Relaxed structures from a DFT study of Sc on Ga's site next to a vacancy of Ga in GaN (P63mc)

They can include metastable forms and reference structures, such as a clean host or a free molecule. Learned potentials proposed many of the starting structures, and made any amorphous part.

A periodic cell (Ga76N78Sc, net moment 3 μB), relaxed in HSE06:
155
Lattice="11.1438 -2.7574 5.1846 -1.592 -8.2721 10.3692 6.3679 -5.5148 -10.3692" pbc="T T T"
N 7.953 -6.568 -8.448
Ga 6.35 -7.389 -7.772
N 6.362 -7.357 -5.822
N 9.547 -7.358 -5.826
N 12.722 -7.351 -5.825
N 4.758 -4.602 -5.825
Ga 6.371 -9.191 -5.191
Ga 4.772 -6.431 -5.188
Ga 7.954 -6.433 -5.181
Ga 11.13 -6.432 -5.186
N 6.373 -9.194 -3.241
N 9.555 -9.191 -3.234
N 12.731 -9.192 -3.231
N 15.914 -9.199 -3.22
N 4.775 -6.44 -3.23
N 7.953 -6.443 -3.226
N 11.128 -6.433 -3.233
N 3.181 -3.681 -3.233
N 6.357 -3.675 -3.234
Ga 4.781 -10.115 -2.627
Ga 7.964 -10.104 -2.602
Ga 11.143 -10.112 -2.594
Ga 14.32 -10.111 -2.59
Ga 6.365 -7.358 -2.591
Ga 9.544 -7.352 -2.593
Ga 12.712 -7.355 -2.588
Ga 15.898 -7.329 -2.621
Ga 4.775 -4.599 -2.597
Ga 7.95 -4.597 -2.609
N 6.593 -12.996 -0.679
N 7.976 -10.091 -0.651
N 4.776 -9.877 -0.706
N 3.204 -1.864 -0.652
N 11.148 -10.11 -0.639
N 14.325 -10.113 -0.638
N 12.728 -7.355 -0.636
N 3.176 -7.345 -0.637
N 6.376 -7.35 -0.636
N 9.554 -7.346 -0.64
N 4.783 -4.607 -0.641
N 7.959 -4.594 -0.648
N 11.145 -4.595 -0.641
Ga 8.04 -11.9 0.006
Ga 11.165 -11.947 0.001
Ga 14.328 -11.948 -0.007
Ga 6.412 -9.181 0.033
Ga 9.569 -9.177 0.001
Ga 12.738 -9.19 0.002
Ga 4.778 -6.442 0.001
Ga 7.964 -6.425 -0.001
Ga 11.144 -6.431 0
Ga 14.324 -6.438 -0.003
Ga 3.194 -3.698 -0.001
Ga 6.369 -3.679 -0.005
Ga 9.549 -3.681 -0.014
Ga 1.589 -1.012 0.005
N 14.333 -11.95 1.945
N 8.073 -11.879 1.923
N 9.553 -3.68 1.939
N 9.55 -14.705 1.952
N 4.671 -11.891 1.973
N 11.175 -11.945 1.954
N 3.154 -9.16 1.965
N 6.375 -9.189 1.967
N 9.572 -9.165 1.953
N 12.741 -9.19 1.955
N 1.582 -6.43 1.955
N 4.78 -6.44 1.954
N 7.961 -6.429 1.954
N 11.148 -6.429 1.952
N 3.198 -3.705 1.951
N 6.372 -3.675 1.952
Sc 6.334 -12.849 2.486
Ga 9.586 -12.86 2.592
Ga 12.75 -12.868 2.593
Ga 4.745 -10.108 2.564
Ga 7.987 -10.08 2.601
Ga 11.15 -10.106 2.591
Ga 14.329 -10.112 2.592
Ga 6.37 -7.352 2.596
Ga 12.737 -7.353 2.59
Ga 3.177 -7.337 2.598
Ga 9.557 -7.339 2.593
Ga 1.59 -4.596 2.589
Ga 4.787 -4.606 2.592
Ga 7.962 -4.593 2.592
Ga 11.141 -4.596 2.581
Ga 3.194 -1.872 2.59
Ga 6.369 -1.837 2.589
N 14.12 -15.741 4.475
N 9.551 -12.866 4.547
N 12.728 -12.862 4.548
N 4.769 -10.097 4.545
N 11.14 -10.108 4.547
N 6.366 -7.353 4.548
N 9.546 -7.357 4.547
N 12.734 -7.353 4.546
N 3.182 -7.345 4.549
N 1.594 -4.593 4.543
N 4.779 -4.596 4.545
N 7.955 -4.605 4.548
N 11.132 -4.614 4.533
N 6.364 -12.869 4.591
N 1.589 -10.11 4.552
N 7.959 -10.108 4.552
Ga 12.698 -14.676 5.216
Ga 7.952 -11.95 5.19
Ga 4.763 -11.945 5.168
Ga 11.132 -11.942 5.189
Ga 14.285 -11.935 5.218
Ga 3.184 -9.188 5.18
Ga 6.359 -9.195 5.18
Ga 9.547 -9.193 5.188
Ga 12.728 -9.187 5.187
Ga 11.137 -6.451 5.186
Ga 1.593 -6.429 5.18
Ga 4.777 -6.433 5.183
Ga 7.955 -6.442 5.187
Ga 3.187 -3.678 5.182
Ga 6.368 -3.675 5.184
Ga 9.56 -3.717 5.215
N 12.689 -14.698 7.148
N 7.957 -11.949 7.146
N 11.135 -11.945 7.141
N 3.18 -9.189 7.135
N 6.364 -9.194 7.138
N 9.544 -9.199 7.142
N 11.126 -6.462 7.138
N 1.594 -6.429 7.135
N 4.777 -6.433 7.135
N 7.956 -6.437 7.14
Ga 9.546 -12.868 7.775
Ga 12.725 -12.863 7.787
Ga 1.596 -10.117 7.766
Ga 4.771 -10.114 7.771
Ga 7.953 -10.114 7.776
Ga 11.139 -10.11 7.777
Ga 0.004 -7.354 7.756
Ga 3.189 -7.354 7.767
Ga 6.365 -7.356 7.771
Ga 9.54 -7.366 7.779
N 4.777 -10.113 9.727
N 7.96 -10.11 9.734
N 11.144 -10.11 9.735
N 3.216 -7.358 9.718
N 6.376 -7.355 9.724
N 9.552 -7.358 9.735
Ga 11.143 -11.951 10.366
Ga 3.187 -9.194 10.365
Ga 6.364 -9.191 10.359
Ga 9.552 -9.195 10.361
N 11.143 -11.951 12.32
N 6.367 -9.187 12.312
N 9.557 -9.196 12.337
Ga 7.961 -10.111 12.923

A periodic cell (Ga76N78Sc, charge +1), relaxed in HSE06:
155
Lattice="11.1438 -2.7574 5.1846 -1.592 -8.2721 10.3692 6.3679 -5.5148 -10.3692" pbc="T T T"
N 7.971 -6.438 -8.415
Ga 6.419 -7.373 -7.757
N 6.374 -7.354 -5.822
N 9.541 -7.357 -5.824
N 12.692 -7.364 -5.844
N 4.779 -4.594 -5.57
Ga 6.377 -9.2 -5.187
Ga 4.775 -6.491 -5.173
Ga 7.963 -6.442 -5.164
Ga 11.125 -6.435 -5.188
N 15.917 -9.439 -3.32
N 6.378 -9.185 -3.241
N 9.548 -9.192 -3.231
N 12.724 -9.195 -3.238
N 4.775 -6.443 -3.224
N 7.958 -6.433 -3.222
N 11.128 -6.433 -3.232
N 3.177 -3.676 -3.226
N 6.375 -3.674 -3.225
Ga 4.776 -10.074 -2.613
Ga 7.959 -10.112 -2.592
Ga 11.129 -10.118 -2.593
Ga 14.273 -10.132 -2.573
Ga 6.371 -7.353 -2.585
Ga 9.541 -7.359 -2.587
Ga 12.686 -7.386 -2.571
Ga 4.777 -4.597 -2.598
Ga 7.967 -4.595 -2.588
N 6.461 -12.923 -0.674
N 4.774 -10.002 -0.674
N 7.959 -10.112 -0.636
N 11.145 -10.107 -0.64
N 14.318 -10.11 -0.638
N 9.551 -7.355 -0.638
N 12.729 -7.357 -0.636
N 3.171 -7.327 -0.637
N 6.378 -7.333 -0.638
N 4.78 -4.599 -0.647
N 7.964 -4.591 -0.641
N 11.147 -4.599 -0.642
N 3.199 -1.859 -0.638
Sc 4.758 -11.96 -0.08
Ga 7.993 -11.956 -0.004
Ga 14.324 -11.955 -0.005
Ga 11.154 -11.945 -0.001
Ga 3.175 -9.156 -0.008
Ga 6.379 -9.162 -0.003
Ga 9.551 -9.192 0.002
Ga 12.728 -9.192 0.014
Ga 4.778 -6.43 -0.003
Ga 7.965 -6.426 -0.002
Ga 11.132 -6.433 0.002
Ga 14.279 -6.405 0.01
Ga 3.191 -3.689 -0.003
Ga 6.368 -3.678 -0.009
Ga 1.617 -0.945 -0.008
N 9.547 -14.703 1.947
N 14.321 -11.938 1.94
N 7.962 -6.437 1.948
N 6.364 -3.68 1.943
N 9.55 -3.691 1.942
N 7.979 -11.947 1.955
N 11.147 -11.942 1.951
N 4.988 -11.828 1.986
N 3.188 -9.178 1.954
N 6.378 -9.179 1.955
N 9.551 -9.191 1.955
N 12.732 -9.188 1.958
N 1.588 -6.433 1.955
N 4.778 -6.433 1.951
N 11.142 -6.438 1.951
N 3.186 -3.682 1.951
Ga 6.437 -12.904 2.645
Ga 9.57 -12.871 2.594
Ga 12.737 -12.859 2.578
Ga 7.964 -10.108 2.595
Ga 11.14 -10.107 2.595
Ga 14.319 -10.106 2.598
Ga 4.778 -10.036 2.645
Ga 9.551 -7.354 2.592
Ga 12.729 -7.354 2.598
Ga 3.184 -7.335 2.593
Ga 6.372 -7.34 2.593
Ga 1.6 -4.6 2.59
Ga 4.777 -4.597 2.589
Ga 7.95 -4.604 2.574
Ga 11.149 -4.6 2.577
Ga 3.197 -1.85 2.592
Ga 6.355 -1.844 2.573
N 14.209 -15.69 4.507
N 9.558 -12.868 4.549
N 12.739 -12.858 4.532
N 1.596 -10.101 4.547
N 7.959 -10.11 4.55
N 11.141 -10.107 4.548
N 3.183 -7.354 4.545
N 6.363 -7.357 4.546
N 9.55 -7.352 4.547
N 12.732 -7.347 4.548
N 1.594 -4.596 4.54
N 4.768 -4.601 4.543
N 7.929 -4.625 4.526
N 11.15 -4.595 4.532
N 6.391 -12.877 4.576
N 4.776 -10.09 4.576
Ga 12.683 -14.71 5.113
Ga 9.521 -3.714 5.113
Ga 4.832 -11.918 5.194
Ga 7.981 -11.941 5.199
Ga 11.146 -11.942 5.182
Ga 3.18 -9.18 5.206
Ga 6.38 -9.182 5.199
Ga 9.552 -9.188 5.185
Ga 12.725 -9.18 5.186
Ga 1.596 -6.43 5.18
Ga 4.774 -6.435 5.183
Ga 7.952 -6.447 5.182
Ga 11.141 -6.433 5.181
Ga 3.182 -3.68 5.184
Ga 6.356 -3.683 5.17
N 12.515 -14.58 7.049
N 7.965 -11.944 7.147
N 11.139 -11.935 7.139
N 3.182 -9.19 7.149
N 6.371 -9.194 7.147
N 9.548 -9.186 7.14
N 1.602 -6.43 7.128
N 4.777 -6.436 7.136
N 7.955 -6.444 7.139
N 11.147 -6.441 7.138
Ga 9.553 -12.867 7.778
Ga 12.744 -12.809 7.796
Ga 1.593 -10.111 7.783
Ga 4.776 -10.107 7.781
Ga 7.964 -10.107 7.787
Ga 11.137 -10.095 7.782
Ga 0.03 -7.369 7.755
Ga 3.187 -7.351 7.78
Ga 6.36 -7.359 7.778
Ga 9.552 -7.353 7.781
N 4.778 -10.112 9.729
N 7.965 -10.106 9.742
N 11.141 -10.104 9.738
N 3.21 -7.354 9.729
N 6.371 -7.352 9.727
N 9.555 -7.352 9.737
Ga 7.962 -11.951 10.359
Ga 11.137 -11.943 10.363
Ga 3.188 -9.192 10.363
Ga 6.363 -9.19 10.36
Ga 9.552 -9.188 10.386
N 11.148 -11.959 12.309
N 6.352 -9.185 12.312
N 9.549 -9.191 12.363
Ga 7.925 -10.129 12.921

A periodic cell (Ga76N78Sc, charge -2, net moment 1 μB), relaxed in HSE06:
155
Lattice="11.1438 -2.7574 5.1846 -1.592 -8.2721 10.3692 6.3679 -5.5148 -10.3692" pbc="T T T"
N 7.957 -6.469 -8.4
Ga 6.364 -7.353 -7.783
N 9.543 -7.361 -5.817
N 12.697 -7.361 -5.822
N 6.361 -7.349 -5.824
N 4.77 -4.597 -5.826
Ga 6.368 -9.188 -5.191
Ga 4.772 -6.429 -5.187
Ga 7.954 -6.426 -5.2
Ga 11.128 -6.437 -5.182
N 6.376 -9.169 -3.243
N 9.554 -9.182 -3.223
N 12.73 -9.192 -3.229
N 15.91 -9.197 -3.234
N 4.781 -6.435 -3.231
N 7.965 -6.427 -3.238
N 11.142 -6.432 -3.231
N 3.21 -3.704 -3.228
N 6.378 -3.681 -3.245
Ga 4.758 -10.082 -2.623
Ga 7.936 -10.072 -2.558
Ga 11.14 -10.113 -2.587
Ga 14.326 -10.109 -2.592
Ga 6.371 -7.343 -2.595
Ga 9.553 -7.341 -2.588
Ga 12.734 -7.349 -2.589
Ga 15.923 -7.347 -2.605
Ga 4.786 -4.597 -2.596
Ga 7.967 -4.59 -2.6
N 4.785 -9.951 -0.681
N 11.14 -4.591 -0.662
N 7.971 -10.098 -0.622
N 11.15 -10.106 -0.634
N 14.324 -10.103 -0.641
N 3.167 -7.313 -0.636
N 6.39 -7.32 -0.64
N 9.559 -7.344 -0.636
N 12.735 -7.342 -0.637
N 4.79 -4.602 -0.638
N 7.965 -4.587 -0.646
N 3.215 -1.875 -0.638
N 6.495 -12.917 -0.466
Sc 4.826 -11.973 -0.19
Ga 7.994 -11.968 0.006
Ga 11.171 -11.947 0.011
Ga 14.34 -11.945 0.005
Ga 3.182 -9.158 -0.013
Ga 6.38 -9.156 0.001
Ga 9.558 -9.182 0.007
Ga 12.738 -9.177 0.003
Ga 4.781 -6.432 -0.004
Ga 7.973 -6.416 0.003
Ga 11.149 -6.41 0.015
Ga 14.33 -6.419 0.01
Ga 3.193 -3.686 -0.007
Ga 6.374 -3.676 0
Ga 1.627 -0.92 -0.03
N 14.296 -11.888 1.945
N 3.181 -9.184 1.942
N 9.54 -3.688 1.938
N 9.534 -14.708 1.959
N 4.762 -11.942 1.972
N 7.995 -11.933 1.987
N 11.149 -11.941 1.962
N 6.37 -9.187 1.959
N 9.549 -9.188 1.959
N 12.723 -9.167 1.954
N 1.583 -6.433 1.957
N 4.775 -6.438 1.953
N 7.952 -6.435 1.956
N 11.119 -6.442 1.961
N 3.187 -3.689 1.954
N 6.361 -3.683 1.957
Ga 6.367 -12.87 2.522
Ga 9.56 -12.868 2.599
Ga 12.748 -12.87 2.581
Ga 4.771 -10.12 2.582
Ga 7.963 -10.109 2.597
Ga 11.145 -10.102 2.591
Ga 14.315 -10.08 2.593
Ga 3.18 -7.356 2.584
Ga 6.366 -7.355 2.596
Ga 9.551 -7.349 2.594
Ga 12.731 -7.321 2.583
Ga 1.587 -4.592 2.584
Ga 4.774 -4.602 2.594
Ga 7.967 -4.593 2.592
Ga 11.183 -4.546 2.58
Ga 3.172 -1.846 2.594
Ga 6.348 -1.84 2.592
N 14.2 -15.704 4.5
N 6.374 -12.87 4.523
N 12.739 -12.868 4.542
N 1.604 -10.11 4.522
N 4.777 -10.106 4.546
N 11.141 -10.108 4.546
N 3.183 -7.357 4.534
N 12.73 -7.343 4.546
N 1.59 -4.593 4.534
N 7.935 -4.627 4.547
N 11.14 -4.595 4.549
N 9.558 -12.871 4.555
N 7.959 -10.104 4.553
N 6.358 -7.361 4.55
N 9.546 -7.357 4.551
N 4.766 -4.604 4.552
Ga 1.569 -6.447 5.146
Ga 12.709 -14.721 5.171
Ga 4.78 -11.954 5.158
Ga 7.955 -11.951 5.169
Ga 11.149 -11.948 5.182
Ga 3.178 -9.197 5.182
Ga 6.363 -9.198 5.188
Ga 9.55 -9.191 5.189
Ga 12.722 -9.173 5.186
Ga 4.766 -6.442 5.188
Ga 7.952 -6.449 5.188
Ga 11.139 -6.419 5.176
Ga 3.175 -3.682 5.19
Ga 6.361 -3.682 5.183
Ga 9.532 -3.702 5.171
N 12.724 -14.707 7.129
N 7.963 -11.945 7.126
N 11.145 -11.944 7.132
N 3.195 -9.204 7.136
N 6.372 -9.194 7.142
N 9.551 -9.192 7.137
N 4.788 -6.438 7.142
N 7.962 -6.437 7.141
N 11.137 -6.439 7.134
N 1.824 -6.305 7.055
Ga 9.554 -12.862 7.773
Ga 12.737 -12.868 7.769
Ga 1.559 -10.095 7.769
Ga 4.777 -10.121 7.774
Ga 7.966 -10.111 7.787
Ga 11.134 -10.112 7.794
Ga 3.212 -7.398 7.81
Ga 6.378 -7.359 7.783
Ga 9.555 -7.359 7.789
N 4.783 -10.115 9.727
N 7.966 -10.109 9.727
N 11.131 -10.109 9.737
N 3.239 -7.36 9.743
N 6.386 -7.352 9.73
N 9.559 -7.349 9.73
Ga 11.147 -11.951 10.423
Ga 7.972 -11.943 10.365
Ga 3.183 -9.201 10.371
Ga 6.376 -9.195 10.373
Ga 9.554 -9.191 10.471
N 11.16 -12.102 12.269
N 6.311 -9.188 12.314
N 9.403 -9.087 12.339
Ga 7.949 -10.107 12.925

A periodic cell (Ga76N78Sc, charge +1, net moment 2 μB), relaxed in HSE06:
155
Lattice="11.1438 -2.7574 5.1846 -1.592 -8.2721 10.3692 6.3679 -5.5148 -10.3692" pbc="T T T"
N 7.959 -6.563 -8.448
Ga 6.353 -7.394 -7.769
N 6.365 -7.357 -5.823
N 9.548 -7.359 -5.829
N 12.719 -7.355 -5.831
N 4.765 -4.601 -5.822
Ga 6.374 -9.195 -5.193
Ga 4.774 -6.443 -5.183
Ga 7.957 -6.444 -5.174
Ga 11.128 -6.433 -5.188
N 6.377 -9.192 -3.242
N 9.557 -9.191 -3.236
N 12.733 -9.192 -3.234
N 15.915 -9.201 -3.225
N 4.778 -6.439 -3.232
N 7.955 -6.441 -3.226
N 11.126 -6.431 -3.237
N 3.185 -3.682 -3.234
N 6.36 -3.676 -3.232
Ga 4.783 -10.108 -2.642
Ga 7.968 -10.104 -2.607
Ga 11.144 -10.114 -2.597
Ga 14.313 -10.123 -2.592
Ga 6.367 -7.356 -2.594
Ga 9.545 -7.354 -2.594
Ga 12.698 -7.358 -2.59
Ga 15.816 -7.374 -2.585
Ga 4.776 -4.6 -2.595
Ga 7.955 -4.598 -2.604
N 6.601 -13 -0.682
N 7.977 -10.092 -0.652
N 4.777 -9.862 -0.71
N 3.207 -1.863 -0.654
N 11.15 -10.11 -0.642
N 14.328 -10.112 -0.642
N 12.732 -7.354 -0.64
N 3.178 -7.34 -0.643
N 6.376 -7.347 -0.639
N 9.556 -7.346 -0.642
N 4.785 -4.606 -0.643
N 7.961 -4.594 -0.648
N 11.147 -4.596 -0.642
Ga 8.056 -11.897 0.002
Ga 11.17 -11.945 -0.003
Ga 14.33 -11.949 -0.01
Ga 6.426 -9.169 0.026
Ga 9.575 -9.175 -0.001
Ga 12.739 -9.19 -0.001
Ga 4.78 -6.438 -0.001
Ga 7.97 -6.424 -0.004
Ga 11.145 -6.431 -0.002
Ga 14.318 -6.434 0.003
Ga 3.196 -3.701 -0.003
Ga 6.372 -3.679 -0.006
Ga 9.552 -3.682 -0.016
Ga 1.594 -1.026 0
N 9.551 -14.705 1.95
N 8.074 -11.885 1.922
N 11.178 -11.944 1.95
N 14.334 -11.948 1.943
N 11.15 -6.43 1.95
N 3.199 -3.708 1.948
N 6.373 -3.677 1.95
N 9.555 -3.682 1.938
N 3.149 -9.156 1.957
N 6.379 -9.19 1.963
N 9.571 -9.168 1.95
N 12.742 -9.189 1.951
N 1.58 -6.428 1.951
N 4.781 -6.443 1.952
N 7.965 -6.43 1.95
N 4.639 -11.872 2.12
Sc 6.4 -12.886 2.525
Ga 9.602 -12.864 2.591
Ga 12.753 -12.868 2.586
Ga 7.995 -10.08 2.604
Ga 11.153 -10.105 2.589
Ga 14.329 -10.109 2.586
Ga 4.744 -10.013 2.6
Ga 12.737 -7.353 2.588
Ga 3.172 -7.323 2.595
Ga 6.377 -7.341 2.594
Ga 9.561 -7.34 2.591
Ga 1.59 -4.596 2.587
Ga 4.789 -4.607 2.59
Ga 7.963 -4.594 2.587
Ga 11.143 -4.598 2.577
Ga 3.205 -1.884 2.589
Ga 6.37 -1.84 2.583
N 14.108 -15.748 4.471
N 9.552 -12.867 4.544
N 12.728 -12.862 4.545
N 1.592 -10.111 4.55
N 4.773 -10.102 4.548
N 11.141 -10.108 4.543
N 6.367 -7.357 4.544
N 9.548 -7.357 4.544
N 12.736 -7.352 4.543
N 3.184 -7.349 4.545
N 1.596 -4.594 4.54
N 4.78 -4.598 4.542
N 7.953 -4.606 4.543
N 11.133 -4.614 4.532
N 6.369 -12.871 4.589
N 7.962 -10.109 4.551
Ga 12.678 -14.672 5.206
Ga 4.768 -11.947 5.188
Ga 7.963 -11.946 5.199
Ga 11.131 -11.938 5.187
Ga 14.272 -11.918 5.208
Ga 3.177 -9.185 5.186
Ga 6.372 -9.191 5.188
Ga 9.551 -9.192 5.188
Ga 12.727 -9.184 5.183
Ga 11.138 -6.455 5.184
Ga 1.596 -6.429 5.178
Ga 4.779 -6.434 5.181
Ga 7.956 -6.446 5.185
Ga 3.189 -3.681 5.181
Ga 6.365 -3.679 5.182
Ga 9.555 -3.735 5.208
N 12.683 -14.695 7.14
N 7.959 -11.948 7.147
N 11.136 -11.945 7.139
N 3.184 -9.191 7.134
N 6.366 -9.196 7.138
N 9.545 -9.199 7.14
N 11.127 -6.459 7.136
N 1.599 -6.43 7.133
N 4.78 -6.434 7.132
N 7.958 -6.44 7.137
Ga 0.012 -7.358 7.743
Ga 9.547 -12.869 7.776
Ga 12.719 -12.859 7.789
Ga 1.599 -10.118 7.764
Ga 4.774 -10.113 7.774
Ga 7.956 -10.113 7.779
Ga 11.138 -10.109 7.778
Ga 3.194 -7.354 7.763
Ga 6.366 -7.358 7.77
Ga 9.542 -7.368 7.779
N 4.779 -10.114 9.727
N 7.963 -10.11 9.736
N 11.146 -10.11 9.736
N 3.218 -7.36 9.715
N 6.378 -7.356 9.721
N 9.555 -7.358 9.736
Ga 11.142 -11.951 10.364
Ga 3.192 -9.196 10.364
Ga 6.366 -9.19 10.357
Ga 9.555 -9.195 10.36
N 11.146 -11.954 12.318
N 6.367 -9.187 12.311
N 9.559 -9.196 12.345
Ga 7.958 -10.114 12.909

A periodic cell (Ga76N78Sc, charge -1, net moment 2 μB), relaxed in HSE06:
155
Lattice="11.1438 -2.7574 5.1846 -1.592 -8.2721 10.3692 6.3679 -5.5148 -10.3692" pbc="T T T"
N 7.954 -6.577 -8.459
Ga 6.359 -7.384 -7.781
N 6.362 -7.358 -5.825
N 9.549 -7.36 -5.831
N 12.723 -7.352 -5.827
N 4.746 -4.607 -5.806
Ga 6.376 -9.19 -5.193
Ga 4.774 -6.434 -5.184
Ga 7.956 -6.423 -5.202
Ga 11.128 -6.433 -5.193
N 6.378 -9.196 -3.244
N 9.558 -9.191 -3.236
N 12.733 -9.192 -3.23
N 15.914 -9.195 -3.22
N 4.778 -6.445 -3.226
N 7.954 -6.442 -3.237
N 11.126 -6.433 -3.236
N 3.182 -3.68 -3.227
N 6.36 -3.677 -3.245
Ga 4.789 -10.127 -2.63
Ga 7.967 -10.113 -2.598
Ga 11.145 -10.114 -2.593
Ga 14.327 -10.11 -2.59
Ga 6.37 -7.362 -2.592
Ga 9.542 -7.354 -2.597
Ga 12.708 -7.356 -2.586
Ga 15.893 -7.323 -2.602
Ga 4.779 -4.599 -2.601
Ga 7.95 -4.597 -2.616
N 7.983 -10.101 -0.652
N 4.775 -9.859 -0.715
N 7.963 -4.598 -0.653
N 6.496 -12.94 -0.621
N 11.155 -10.11 -0.638
N 14.327 -10.116 -0.637
N 6.382 -7.357 -0.635
N 9.556 -7.351 -0.642
N 12.727 -7.355 -0.634
N 3.177 -7.347 -0.635
N 4.79 -4.617 -0.643
N 11.148 -4.596 -0.644
N 3.216 -1.885 -0.647
Ga 7.983 -11.958 -0.032
Ga 11.166 -11.951 0.002
Ga 14.336 -11.952 -0.006
Ga 6.421 -9.198 0.031
Ga 9.565 -9.191 -0.001
Ga 12.741 -9.191 0.002
Ga 4.784 -6.447 0
Ga 7.967 -6.43 -0.003
Ga 11.143 -6.432 0
Ga 14.322 -6.436 0.006
Ga 3.2 -3.696 -0.001
Ga 6.372 -3.682 -0.008
Ga 9.553 -3.683 -0.016
Ga 1.61 -0.933 -0.033
N 9.554 -14.707 1.948
N 14.338 -11.952 1.945
N 8.083 -11.874 1.911
N 9.556 -3.683 1.935
N 4.633 -11.867 2.029
N 11.183 -11.946 1.957
N 3.148 -9.151 1.97
N 6.374 -9.19 1.968
N 9.576 -9.164 1.953
N 12.745 -9.192 1.956
N 1.582 -6.428 1.954
N 4.783 -6.442 1.956
N 7.964 -6.43 1.953
N 11.15 -6.43 1.951
N 3.202 -3.71 1.953
N 6.377 -3.677 1.951
Sc 6.304 -12.83 2.394
Ga 9.578 -12.858 2.579
Ga 12.755 -12.872 2.592
Ga 4.738 -10.105 2.584
Ga 7.989 -10.09 2.591
Ga 11.152 -10.109 2.589
Ga 14.333 -10.117 2.595
Ga 6.374 -7.357 2.595
Ga 12.739 -7.352 2.593
Ga 3.176 -7.332 2.603
Ga 9.561 -7.34 2.594
Ga 1.592 -4.594 2.589
Ga 4.791 -4.606 2.592
Ga 7.968 -4.592 2.593
Ga 11.15 -4.592 2.586
Ga 3.188 -1.866 2.577
Ga 6.37 -1.836 2.585
N 14.104 -15.748 4.464
N 9.554 -12.868 4.541
N 12.731 -12.864 4.55
N 7.962 -10.106 4.548
N 11.142 -10.109 4.546
N 6.371 -7.35 4.549
N 9.553 -7.355 4.547
N 12.738 -7.358 4.547
N 1.597 -4.596 4.542
N 4.784 -4.596 4.546
N 7.962 -4.603 4.549
N 11.143 -4.614 4.532
N 6.366 -12.869 4.553
N 1.589 -10.108 4.556
N 4.77 -10.081 4.564
N 3.181 -7.341 4.552
Ga 4.769 -11.947 5.14
Ga 12.698 -14.676 5.222
Ga 7.944 -11.956 5.169
Ga 11.132 -11.945 5.186
Ga 14.286 -11.936 5.226
Ga 3.182 -9.184 5.192
Ga 6.364 -9.192 5.184
Ga 9.549 -9.193 5.185
Ga 12.73 -9.188 5.187
Ga 1.589 -6.432 5.197
Ga 4.778 -6.434 5.186
Ga 7.961 -6.44 5.187
Ga 11.148 -6.439 5.186
Ga 3.188 -3.677 5.18
Ga 6.373 -3.675 5.184
Ga 9.578 -3.715 5.214
N 7.957 -11.95 7.134
N 11.135 -11.945 7.138
N 3.18 -9.189 7.141
N 6.369 -9.193 7.142
N 9.546 -9.2 7.139
N 11.127 -6.464 7.138
N 1.594 -6.431 7.139
N 4.781 -6.434 7.135
N 7.959 -6.437 7.141
N 12.679 -14.697 7.152
Ga 9.545 -12.868 7.771
Ga 12.725 -12.863 7.791
Ga 1.591 -10.111 7.781
Ga 4.771 -10.116 7.766
Ga 7.957 -10.117 7.774
Ga 11.141 -10.11 7.778
Ga 3.185 -7.353 7.781
Ga 6.367 -7.356 7.775
Ga 9.544 -7.368 7.779
Ga 0.015 -7.36 7.873
N 4.784 -10.119 9.724
N 7.967 -10.113 9.731
N 11.148 -10.111 9.729
N 3.242 -7.357 9.722
N 6.387 -7.356 9.725
N 9.559 -7.361 9.735
Ga 11.144 -11.945 10.381
Ga 3.184 -9.192 10.355
Ga 6.368 -9.193 10.356
Ga 9.562 -9.2 10.374
N 11.143 -11.949 12.323
N 6.371 -9.19 12.31
N 9.567 -9.202 12.335
Ga 7.974 -10.11 12.919
